Relaxed structures: P63/mmc NbSe2(0001) on Ia-3 Mg3P2(110)

20 cells of NbSe2(0001) on 2 of Mg3P2(110), with [10-10] along [001]; the film is strained by −0.3% and −2.4% in the plane and +0.9% along its normal. The learned potential PET-MAD placed the film on the substrate, for up to three pairs of terminations. DFT then relaxed up to 6 Å on each side of the interface, with the rest of the substrate held and the rest of the film rigid, and the same atoms of each slab alone.

The interface (120 Mg, 40 Nb, 80 P and 80 Se atoms), relaxed in r2SCAN+rVV10:
320
Lattice="6.91 9.7722 0 -13.82 9.7722 0 0 0 44.8" pbc="T T F"
P -8.829 9.979 6.799
P 1.536 9.979 6.799
Mg -9.512 12.309 6.939
Mg 0.853 12.309 6.939
Mg 0.942 4.81 6.951
P -5.197 7.393 6.955
P 5.168 7.393 6.955
P -12.032 12.253 7.026
P -1.667 12.253 7.026
Mg -2.513 14.582 6.951
P -1.514 4.699 7.178
Mg -2.938 6.688 7.212
Mg -7.536 7.98 7.239
Mg 2.829 7.98 7.239
P -4.969 14.472 7.178
Mg -6.394 16.46 7.212
Mg -0.648 2.337 7.485
Mg -11.172 9.878 7.532
Mg -0.807 9.878 7.532
Mg -4.103 12.109 7.485
P -8.456 6.114 8.851
P 1.909 6.114 8.851
Mg -4.47 8.783 8.919
Mg 5.895 8.783 8.919
Mg -5.817 5.986 8.954
Mg -7.906 10.779 8.987
Mg 2.459 10.779 8.987
Mg -9.272 15.758 8.954
P -1.925 8.296 9.084
P -5.38 18.069 9.084
Mg -2.806 3.778 9.22
P -8.758 13.287 9.16
P 1.607 13.287 9.16
Mg -6.261 13.55 9.22
Mg 2.455 3.569 9.294
Mg -0.598 6.092 9.259
Mg -1 13.341 9.294
Mg -4.053 15.864 9.259
P -1.9 1.343 9.355
P -5.355 11.115 9.355
Mg -7.944 7.316 11.037
Mg 2.421 7.316 11.037
Mg -11.202 9.653 10.982
Mg -0.837 9.653 10.982
P -5.357 7.455 11.067
P 5.008 7.455 11.067
Mg -0.607 2.58 11.223
Mg -4.062 12.352 11.223
P -1.721 4.902 11.259
Mg -2.875 7.204 11.31
P -8.642 9.781 11.262
P 1.723 9.781 11.262
P -5.176 14.675 11.259
Mg -6.33 16.976 11.31
P -11.927 12.105 11.434
P -1.561 12.105 11.434
Mg -6.081 9.868 11.522
Mg 4.284 9.868 11.522
Mg -9.31 12.246 11.467
Mg 1.055 12.246 11.467
Mg -2.85 3.682 13.223
Mg -5.855 6.284 13.225
P -11.929 8.435 13.162
P -1.564 8.435 13.162
Mg -6.305 13.454 13.223
Mg -9.31 16.056 13.225
Mg -0.605 5.996 13.278
Mg -4.06 15.768 13.278
P -1.564 1.452 13.362
Mg 2.4 3.871 13.446
P -8.474 6.338 13.362
P 1.891 6.338 13.362
P -5.019 11.225 13.362
Mg -1.055 13.643 13.446
Mg -9.399 8.79 13.499
Mg 0.966 8.79 13.499
Mg -12.854 10.755 13.5
Mg -2.489 10.755 13.5
P -5.346 3.78 13.562
P -8.801 13.552 13.562
Mg -5.944 9.771 15.202
Mg 4.421 9.771 15.202
P -1.891 5.002 15.278
Mg -2.626 7.52 15.256
P -5.346 14.774 15.278
Mg -6.081 17.292 15.256
Mg -9.536 11.928 15.423
Mg 0.829 11.928 15.423
P 1.728 2.443 15.477
Mg -0.829 2.73 15.532
P -5.183 7.329 15.477
P 5.183 7.329 15.477
P -1.728 12.215 15.477
Mg -4.284 12.502 15.532
Mg -7.739 7.138 15.699
Mg 2.626 7.138 15.699
P -8.474 9.657 15.677
P 1.891 9.657 15.677
Mg -4.421 4.887 15.753
Mg -7.876 14.659 15.753
P -1.564 1.106 17.393
P -5.019 10.878 17.393
Mg 2.489 3.903 17.455
Mg -0.966 5.868 17.456
Mg -12.765 10.787 17.509
Mg -2.4 10.787 17.509
Mg -0.966 13.675 17.455
Mg -4.421 15.641 17.456
P -1.891 8.32 17.593
P -8.801 13.206 17.593
P 1.564 13.206 17.593
P -5.346 18.092 17.593
Mg -4.51 8.374 17.73
Mg 5.855 8.374 17.73
Mg -9.76 8.662 17.677
Mg 0.605 8.662 17.677
Mg -7.515 10.977 17.732
Mg 2.85 10.977 17.732
P -8.801 6.223 17.793
P 1.564 6.223 17.793
Mg -4.284 4.79 19.433
Mg -7.739 14.562 19.433
Mg -1.055 2.413 19.488
P 1.564 2.558 19.509
Mg -4.51 12.185 19.488
P -1.891 12.331 19.509
P -1.728 4.886 19.709
Mg -7.515 7.458 19.654
Mg 2.85 7.458 19.654
P -8.638 9.772 19.709
P 1.728 9.772 19.709
P -5.183 14.658 19.709
Mg -9.76 12.087 19.764
Mg 0.605 12.087 19.764
P -5.019 7.214 19.909
Mg -2.4 7.36 19.93
P -8.474 16.986 19.909
Mg -5.855 17.132 19.93
Mg 0.829 4.982 19.985
Mg -2.626 14.755 19.985
P -8.414 13.33 21.544
P -5.014 3.567 21.571
Mg -9.769 8.553 21.687
Mg 0.61 8.563 21.701
Mg -7.478 10.87 21.719
Mg -12.792 11.13 21.663
Mg -2.386 11.136 21.709
P -8.468 6.35 21.793
P 1.919 6.334 21.796
Mg 2.851 10.886 21.751
P -1.567 1.458 21.857
Mg -4.493 8.756 21.947
Mg 5.826 8.765 21.921
P -5.001 11.239 21.898
Mg -2.503 3.917 22.003
Mg -5.939 5.888 22.031
P -1.886 8.626 22.02
Mg -5.901 13.674 21.989
Mg -9.386 15.615 21.982
P -5.362 18.402 22.105
Mg -9.617 12.389 23.466
Mg 0.906 4.91 23.608
Mg 0.757 12.357 23.557
Mg -2.386 14.579 23.608
P -8.81 9.906 23.707
P 1.596 9.889 23.775
Mg -6.146 16.691 23.826
P 1.706 2.451 23.857
Mg -2.693 7.009 23.913
P 5.187 7.344 23.977
P -5.219 7.426 24.049
Mg -7.763 7.619 24.016
Mg 2.611 7.633 23.966
P -1.747 12.139 23.991
Mg -0.781 2.287 24.186
P -1.582 4.74 24.233
Mg -0.935 9.736 24.241
Mg -11.292 9.855 24.24
P -4.937 14.569 24.187
Mg -4.235 12.06 24.26
P -8.818 13.372 25.611
P 1.837 6.003 25.712
P 1.625 13.159 25.69
P -1.465 15.629 25.673
Mg -5.893 5.772 25.895
P -1.982 8.328 25.918
Mg 6.07 8.718 25.902
Mg -8.161 10.925 25.902
Mg 2.471 3.548 26.008
Mg -6.384 13.642 26.045
Mg -9.476 15.741 25.989
Mg 2.311 10.752 26.128
P -5.22 18.161 26.108
Mg -2.871 3.68 26.166
Mg -0.583 6.31 26.218
Mg -4.399 8.829 26.165
P 4.984 10.938 26.223
P -5.663 11.11 26.248
Mg -3.856 15.964 26.184
Mg -0.886 13.169 26.27
Se -8.348 17.083 28.192
Se -8.978 10.25 28.309
Se -2.736 13.167 28.333
Se -5.522 15.112 28.278
Se -1.167 1.053 28.432
Se -0.717 4.44 28.359
Se -3.457 6.34 28.438
Se -6.18 8.263 28.414
Se -12.097 8.759 28.406
Se 2.709 9.269 28.415
Se 0.009 11.221 28.424
Se -11.719 12.266 28.371
Se -6.505 4.931 28.549
Se -9.31 6.851 28.465
Se -0.326 7.829 28.54
Se -3.062 9.764 28.52
Se -5.78 11.612 28.518
Se -8.674 13.652 28.541
Se -3.793 2.986 28.598
Se 2.41 5.865 28.608
Nb 4.719 9.021 30.032
Nb -12.891 10.655 29.983
Nb -6.46 16.888 29.972
Nb 1.195 4.214 30.125
Nb -10.054 8.692 30.068
Nb -7.123 10.021 30.089
Nb -9.762 11.976 30.094
Nb -0.831 13.029 30.117
Nb -6.685 13.564 30.059
Nb -3.53 14.941 30.06
Nb -9.371 15.524 30.136
Nb -1.792 2.893 30.181
Nb -4.558 4.799 30.245
Nb -1.512 6.186 30.161
Nb -7.386 6.718 30.155
Nb 1.645 7.681 30.191
Nb -4.228 8.104 30.165
Nb -1.108 9.651 30.179
Nb 1.931 11.049 30.163
Nb -3.765 11.614 30.154
Se -12.134 8.775 31.593
Se -1.028 0.941 31.659
Se -5.871 11.709 31.663
Se -11.755 12.176 31.736
Se -5.53 15.175 31.68
Se -3.783 2.911 31.836
Se -6.591 4.892 31.82
Se 2.447 5.819 31.82
Se -9.386 6.847 31.768
Se -0.338 7.817 31.838
Se -6.215 8.323 31.794
Se 2.834 9.285 31.803
Se -3.1 9.777 31.828
Se -8.996 10.24 31.822
Se 0.012 11.274 31.827
Se -2.75 13.242 31.826
Se -8.627 13.654 31.785
Se -8.258 17.11 31.786
Se -0.666 4.428 31.867
Se -3.42 6.388 31.889
Se 0.108 2.591 34.811
Se -2.656 4.545 34.811
Se 0.454 6.011 34.811
Se -5.42 6.5 34.811
Se 3.563 7.477 34.811
Se -2.31 7.965 34.811
Se -8.184 8.454 34.811
Se 0.799 9.431 34.811
Se -5.074 9.92 34.811
Se -10.948 10.409 34.811
Se 3.909 10.897 34.811
Se -1.965 11.386 34.811
Se -7.838 11.874 34.811
Se 1.145 12.852 34.811
Se -4.729 13.34 34.811
Se -10.602 13.829 34.811
Se -1.619 14.806 34.811
Se -7.493 15.295 34.811
Se -4.383 16.761 34.811
Se -7.147 18.715 34.811
Nb -1.853 2.747 36.476
Nb 1.257 4.213 36.476
Nb -4.617 4.702 36.476
Nb -1.507 6.167 36.476
Nb -7.381 6.656 36.476
Nb 1.602 7.633 36.476
Nb -4.271 8.122 36.476
Nb -10.145 8.611 36.476
Nb 4.712 9.099 36.476
Nb -1.162 9.588 36.476
Nb -7.035 10.076 36.476
Nb -12.909 10.565 36.476
Nb 1.948 11.054 36.476
Nb -3.926 11.542 36.476
Nb -9.799 12.031 36.476
Nb -0.816 13.008 36.476
Nb -6.69 13.497 36.476
Nb -3.58 14.963 36.476
Nb -9.454 15.451 36.476
Nb -6.344 16.917 36.476
Se 0.109 2.591 38.161
Se -2.655 4.545 38.161
Se 0.455 6.011 38.161
Se -5.419 6.5 38.161
Se 3.564 7.477 38.161
Se -2.309 7.965 38.161
Se -8.183 8.454 38.161
Se 0.8 9.431 38.161
Se -5.073 9.92 38.161
Se -10.947 10.408 38.161
Se 3.91 10.897 38.161
Se -1.964 11.386 38.161
Se -7.837 11.874 38.161
Se 1.146 12.851 38.161
Se -4.728 13.34 38.161
Se -10.601 13.829 38.161
Se -1.618 14.806 38.161
Se -7.492 15.294 38.161
Se -4.382 16.76 38.161
Se -7.146 18.715 38.161

The strained slab of P63/mmc NbSe2(0001) alone (40 Nb and 80 Se atoms), relaxed in r2SCAN+rVV10:
120
Lattice="6.91 9.7722 0 -13.82 9.7722 0 0 0 23.04" pbc="T T F"
Se -1.004 0.973 6.701
Se -3.769 2.928 6.701
Se -0.659 4.394 6.701
Se -6.532 4.882 6.701
Se 2.45 5.859 6.701
Se -3.423 6.348 6.701
Se -9.297 6.837 6.701
Se -0.314 7.814 6.701
Se -6.187 8.302 6.701
Se -12.061 8.791 6.701
Se 2.796 9.28 6.701
Se -3.078 9.768 6.701
Se -8.951 10.257 6.701
Se 0.032 11.234 6.701
Se -5.842 11.723 6.701
Se -11.715 12.211 6.701
Se -2.732 13.188 6.701
Se -8.605 13.677 6.701
Se -5.496 15.143 6.701
Se -8.26 17.097 6.701
Nb -1.805 2.771 8.389
Nb 1.305 4.237 8.389
Nb -4.569 4.726 8.389
Nb -1.459 6.191 8.389
Nb -7.333 6.68 8.389
Nb 1.65 7.657 8.389
Nb -4.223 8.146 8.389
Nb -10.097 8.634 8.389
Nb 4.76 9.123 8.389
Nb -1.114 9.612 8.389
Nb -6.987 10.1 8.389
Nb -12.861 10.589 8.389
Nb 1.996 11.078 8.389
Nb -3.878 11.566 8.389
Nb -9.751 12.055 8.389
Nb -0.768 13.032 8.389
Nb -6.642 13.521 8.389
Nb -3.532 14.986 8.389
Nb -9.406 15.475 8.389
Nb -6.296 16.941 8.389
Se -1.004 0.972 10.054
Se -3.768 2.927 10.054
Se -0.658 4.393 10.054
Se -6.532 4.881 10.054
Se 2.451 5.858 10.054
Se -3.422 6.347 10.054
Se -9.296 6.836 10.054
Se -0.313 7.813 10.054
Se -6.186 8.302 10.054
Se -12.06 8.79 10.054
Se 2.797 9.279 10.054
Se -3.077 9.767 10.054
Se -8.95 10.256 10.054
Se 0.033 11.233 10.054
Se -5.841 11.722 10.054
Se -11.714 12.21 10.054
Se -2.731 13.188 10.054
Se -8.605 13.676 10.054
Se -5.495 15.142 10.054
Se -8.259 17.097 10.054
Se 0.124 2.593 12.988
Se -2.64 4.548 12.988
Se 0.469 6.014 12.988
Se -5.404 6.502 12.988
Se 3.579 7.479 12.988
Se -2.295 7.968 12.988
Se -8.168 8.457 12.988
Se 0.815 9.434 12.988
Se -5.059 9.922 12.988
Se -10.932 10.411 12.988
Se 3.924 10.9 12.988
Se -1.949 11.388 12.988
Se -7.823 11.877 12.988
Se 1.16 12.854 12.988
Se -4.713 13.343 12.988
Se -10.587 13.831 12.988
Se -1.604 14.809 12.988
Se -7.477 15.297 12.988
Se -4.368 16.763 12.988
Se -7.132 18.718 12.988
Nb -1.837 2.75 14.654
Nb 1.272 4.216 14.654
Nb -4.601 4.704 14.654
Nb -1.492 6.17 14.654
Nb -7.365 6.659 14.654
Nb 1.618 7.636 14.654
Nb -4.256 8.124 14.654
Nb -10.129 8.613 14.654
Nb 4.727 9.102 14.654
Nb -1.146 9.59 14.654
Nb -7.02 10.079 14.654
Nb -12.893 10.568 14.654
Nb 1.963 11.056 14.654
Nb -3.91 11.545 14.654
Nb -9.784 12.033 14.654
Nb -0.801 13.011 14.654
Nb -6.674 13.499 14.654
Nb -3.565 14.965 14.654
Nb -9.438 15.454 14.654
Nb -6.329 16.919 14.654
Se 0.125 2.593 16.339
Se -2.639 4.548 16.339
Se 0.47 6.013 16.339
Se -5.403 6.502 16.339
Se 3.58 7.479 16.339
Se -2.294 7.968 16.339
Se -8.167 8.456 16.339
Se 0.816 9.434 16.339
Se -5.058 9.922 16.339
Se -10.931 10.411 16.339
Se 3.925 10.899 16.339
Se -1.948 11.388 16.339
Se -7.822 11.877 16.339
Se 1.161 12.854 16.339
Se -4.712 13.343 16.339
Se -10.586 13.831 16.339
Se -1.603 14.808 16.339
Se -7.476 15.297 16.339
Se -4.367 16.763 16.339
Se -7.131 18.717 16.339

The interface (120 Mg, 40 Nb, 80 P and 80 Se atoms), relaxed in r2SCAN+rVV10:
320
Lattice="6.91 9.7722 0 -13.82 9.7722 0 0 0 44.8" pbc="T T F"
P -8.395 6.042 6.792
P 1.97 6.042 6.792
P -1.824 8.316 6.979
P -5.279 18.088 6.979
Mg -7.907 10.848 7.081
Mg 2.458 10.848 7.081
P -8.902 13.149 7.057
P 1.463 13.149 7.057
P -1.976 1.398 7.212
Mg -5.966 5.837 7.177
Mg -4.086 9.114 7.175
Mg 6.279 9.114 7.175
P -5.431 11.17 7.212
Mg -9.421 15.609 7.177
Mg -0.38 6.368 7.323
Mg -3.835 16.14 7.323
Mg 2.368 3.721 7.443
Mg -1.087 13.493 7.443
Mg -3.045 3.669 7.54
Mg -6.5 13.441 7.54
Mg -11.23 9.647 8.817
Mg -0.865 9.647 8.817
Mg -7.958 7.288 8.925
Mg 2.407 7.288 8.925
P -5.291 7.511 8.932
P 5.074 7.511 8.932
Mg -0.622 2.533 9.101
P -1.613 4.895 9.146
Mg -2.764 7.211 9.125
Mg -4.077 12.305 9.101
P -5.068 14.667 9.146
Mg -6.219 16.983 9.125
P -8.682 9.751 9.192
P 1.684 9.751 9.192
Mg -6.133 9.912 9.436
Mg 4.232 9.912 9.436
P -11.965 12.056 9.399
P -1.6 12.056 9.399
Mg -9.35 12.225 9.438
Mg 1.015 12.225 9.438
Mg -5.83 6.312 11.13
P -1.575 8.423 11.106
Mg -9.285 16.084 11.13
P -5.03 18.195 11.106
Mg -2.82 3.701 11.158
Mg -0.594 6.023 11.243
Mg -6.275 13.473 11.158
Mg -4.049 15.795 11.243
P -1.575 1.45 11.297
P -8.458 6.345 11.297
P 1.907 6.345 11.297
P -5.03 11.222 11.297
Mg 2.387 3.877 11.384
Mg -9.437 8.777 11.443
Mg 0.928 8.777 11.443
Mg -1.068 13.649 11.384
P -5.334 3.797 11.486
Mg -12.872 10.724 11.451
Mg -2.507 10.724 11.451
P -8.789 13.569 11.486
Mg -5.944 9.771 13.127
Mg 4.421 9.771 13.127
P -1.891 5.002 13.202
Mg -2.626 7.52 13.181
P -5.346 14.774 13.202
Mg -6.081 17.292 13.181
Mg -9.536 11.928 13.348
Mg 0.829 11.928 13.348
P 1.728 2.443 13.402
P -5.183 7.329 13.402
P 5.183 7.329 13.402
P -1.728 12.215 13.402
Mg -0.829 2.73 13.457
Mg -4.284 12.502 13.457
Mg -7.739 7.138 13.623
Mg 2.626 7.138 13.623
P -8.474 9.657 13.602
P 1.891 9.657 13.602
Mg -4.421 4.887 13.678
Mg -7.876 14.659 13.678
P -1.564 1.106 15.318
P -5.019 10.878 15.318
Mg 2.489 3.903 15.379
Mg -0.966 5.868 15.381
Mg -12.765 10.787 15.434
Mg -2.4 10.787 15.434
Mg -0.966 13.675 15.379
Mg -4.421 15.641 15.381
P -1.891 8.32 15.518
P -8.801 13.206 15.518
P 1.564 13.206 15.518
P -5.346 18.092 15.518
Mg -9.76 8.662 15.602
Mg 0.605 8.662 15.602
P -8.801 6.223 15.718
P 1.564 6.223 15.718
Mg -4.51 8.374 15.655
Mg 5.855 8.374 15.655
Mg -7.515 10.977 15.657
Mg 2.85 10.977 15.657
Mg -1.055 2.413 17.413
P 1.564 2.558 17.434
Mg -4.284 4.79 17.358
Mg -4.51 12.185 17.413
P -1.891 12.331 17.434
Mg -7.739 14.562 17.358
P -1.728 4.886 17.634
Mg -7.515 7.458 17.579
Mg 2.85 7.458 17.579
P -8.638 9.772 17.634
P 1.728 9.772 17.634
P -5.183 14.658 17.634
Mg -9.76 12.087 17.688
Mg 0.605 12.087 17.688
P -5.019 7.214 17.834
P -8.474 16.986 17.834
Mg 0.829 4.982 17.909
Mg -2.4 7.36 17.855
Mg -2.626 14.755 17.909
Mg -5.855 17.132 17.855
P -5.019 3.549 19.55
P -8.474 13.322 19.55
Mg -9.76 8.568 19.611
Mg 0.605 8.568 19.611
Mg -12.765 11.17 19.612
Mg -2.4 11.17 19.612
P -1.564 1.452 19.749
P -8.474 6.338 19.749
P 1.891 6.338 19.749
Mg -7.515 10.882 19.665
Mg 2.85 10.882 19.665
P -5.019 11.225 19.749
Mg -4.51 8.757 19.834
Mg 5.855 8.757 19.834
Mg -2.489 3.904 19.886
Mg -5.944 5.869 19.888
P -12.256 8.666 19.949
P -1.891 8.666 19.949
Mg -5.944 13.676 19.886
Mg -9.399 15.642 19.888
Mg 0.955 4.884 21.591
P 1.548 9.886 21.587
Mg -9.588 12.398 21.622
Mg 0.802 12.39 21.636
Mg -2.5 14.652 21.61
P -8.83 9.883 21.697
Mg -2.621 7.055 21.828
P -5.183 7.352 21.78
Mg -6.097 16.798 21.821
P -8.624 17.096 21.805
P 1.703 2.418 21.933
Mg -7.717 7.636 21.9
Mg 2.629 7.641 21.935
P -1.751 12.205 21.926
P -1.572 4.785 22.02
Mg -0.861 2.27 22.123
Mg -4.29 12.004 22.106
Mg -11.374 9.753 22.184
Mg -0.942 9.754 22.248
P -5.04 14.527 22.169
Mg -5.81 5.827 23.693
Mg 2.526 10.753 23.705
P -8.459 6.034 23.757
P 1.907 5.998 23.764
Mg -4.423 8.73 23.795
Mg 5.849 8.803 23.806
Mg -7.825 10.809 23.784
Mg -9.345 15.676 23.804
P -8.829 13.179 23.965
P 1.541 13.16 23.992
P -5.412 18.063 24.046
Mg -2.853 3.773 24.061
Mg -0.56 6.166 24.065
P -1.934 8.339 24.099
Mg -1.028 13.347 24.143
Mg -6.367 13.519 24.129
Mg 2.371 3.57 24.15
P -5.369 11.073 24.212
Mg -3.995 15.964 24.152
P -1.879 1.351 24.262
P -5.348 7.271 25.628
P 1.532 9.613 25.645
P 4.841 7.461 25.668
P -1.526 4.804 25.848
Mg -11.157 9.461 25.887
Mg -2.992 6.735 26.031
Mg -7.812 7.034 25.972
Mg 2.327 7.208 26.02
Mg -4.161 12.335 26.015
P -5.132 14.713 26.12
Mg -6.601 16.823 26.134
Mg -0.644 2.542 26.228
Mg -0.924 9.545 26.161
P -8.592 9.611 26.168
P -11.888 11.834 26.233
Mg -5.969 9.578 26.316
Mg 4.009 9.77 26.251
P -1.702 12.06 26.261
Mg 1.082 12.069 26.328
Mg -9.313 12.226 26.253
Se -5.366 11.318 28.25
Se 2.844 5.512 28.346
Se -8.829 6.447 28.336
Se -11.684 8.387 28.254
Se -8.187 13.334 28.305
Se -0.636 0.597 28.414
Se -3.352 2.534 28.433
Se -6.056 4.459 28.412
Se -2.628 9.318 28.414
Se 0.109 7.433 28.475
Se -8.549 9.832 28.509
Se -11.427 11.88 28.511
Se -2.153 12.698 28.463
Se -5.074 14.725 28.452
Se -7.851 16.698 28.53
Se -0.25 4.044 28.564
Se -2.997 5.978 28.595
Se -5.758 7.897 28.592
Se 3.239 8.925 28.633
Se 0.519 10.855 28.648
Nb -9.787 8.17 30.034
Nb -9.318 11.743 30.024
Nb -6.248 13.019 30.009
Nb -3.031 14.609 30.008
Nb -6.923 6.218 30.135
Nb -6.482 9.778 30.125
Nb -12.467 10.088 30.074
Nb -3.492 11.122 30.071
Nb -9.05 15.066 30.088
Nb -5.839 16.625 30.098
Nb -1.423 2.387 30.178
Nb 1.754 3.994 30.162
Nb -4.151 4.298 30.179
Nb -1.001 5.852 30.22
Nb 2.08 7.203 30.174
Nb -3.788 7.816 30.218
Nb 5.244 8.733 30.205
Nb -0.717 9.194 30.203
Nb -0.25 12.714 30.229
Nb 2.492 10.762 30.283
Se -5.064 14.706 31.633
Se -8.909 6.439 31.737
Se -8.565 9.855 31.653
Se -11.298 11.803 31.682
Se -2.336 12.793 31.721
Se -8.164 13.273 31.72
Se -0.53 0.6 31.81
Se -0.217 4.002 31.845
Se -5.817 7.931 31.826
Se -11.631 8.383 31.8
Se -2.666 9.435 31.847
Se -5.41 11.365 31.783
Se -7.802 16.642 31.798
Se -3.3 2.585 31.915
Se -6.084 4.539 31.884
Se 2.92 5.474 31.872
Se -3.007 5.967 31.851
Se 0.142 7.449 31.869
Se 3.246 8.862 31.861
Se 0.455 10.839 31.877
Se 0.558 2.197 34.821
Se -2.206 4.152 34.821
Se 0.904 5.617 34.821
Se -4.97 6.106 34.821
Se 4.014 7.083 34.821
Se -1.86 7.572 34.821
Se -7.734 8.06 34.821
Se 1.249 9.038 34.821
Se -4.624 9.526 34.821
Se -10.498 10.015 34.821
Se 4.359 10.504 34.821
Se -1.515 10.992 34.821
Se -7.388 11.481 34.821
Se 1.595 12.458 34.821
Se -4.279 12.946 34.821
Se -10.152 13.435 34.821
Se -1.169 14.412 34.821
Se -7.043 14.901 34.821
Se -3.933 16.367 34.821
Se -6.697 18.321 34.821
Nb -1.402 2.353 36.486
Nb 1.707 3.819 36.486
Nb -4.166 4.308 36.486
Nb -1.057 5.774 36.486
Nb -6.93 6.262 36.486
Nb 2.053 7.24 36.486
Nb -3.821 7.728 36.486
Nb -9.694 8.217 36.486
Nb 5.162 8.705 36.486
Nb -0.711 9.194 36.486
Nb -6.585 9.683 36.486
Nb -12.458 10.171 36.486
Nb 2.398 10.66 36.486
Nb -3.475 11.148 36.486
Nb -9.349 11.637 36.486
Nb -0.366 12.614 36.486
Nb -6.239 13.103 36.486
Nb -3.13 14.569 36.486
Nb -9.003 15.057 36.486
Nb -5.894 16.523 36.486
Se 0.56 2.197 38.172
Se -2.204 4.151 38.172
Se 0.905 5.617 38.172
Se -4.968 6.106 38.172
Se 4.015 7.083 38.172
Se -1.859 7.572 38.172
Se -7.732 8.06 38.172
Se 1.251 9.037 38.172
Se -4.623 9.526 38.172
Se -10.496 10.015 38.172
Se 4.36 10.503 38.172
Se -1.513 10.992 38.172
Se -7.387 11.48 38.172
Se 1.596 12.458 38.172
Se -4.277 12.946 38.172
Se -10.151 13.435 38.172
Se -1.168 14.412 38.172
Se -7.041 14.901 38.172
Se -3.932 16.367 38.172
Se -6.696 18.321 38.172
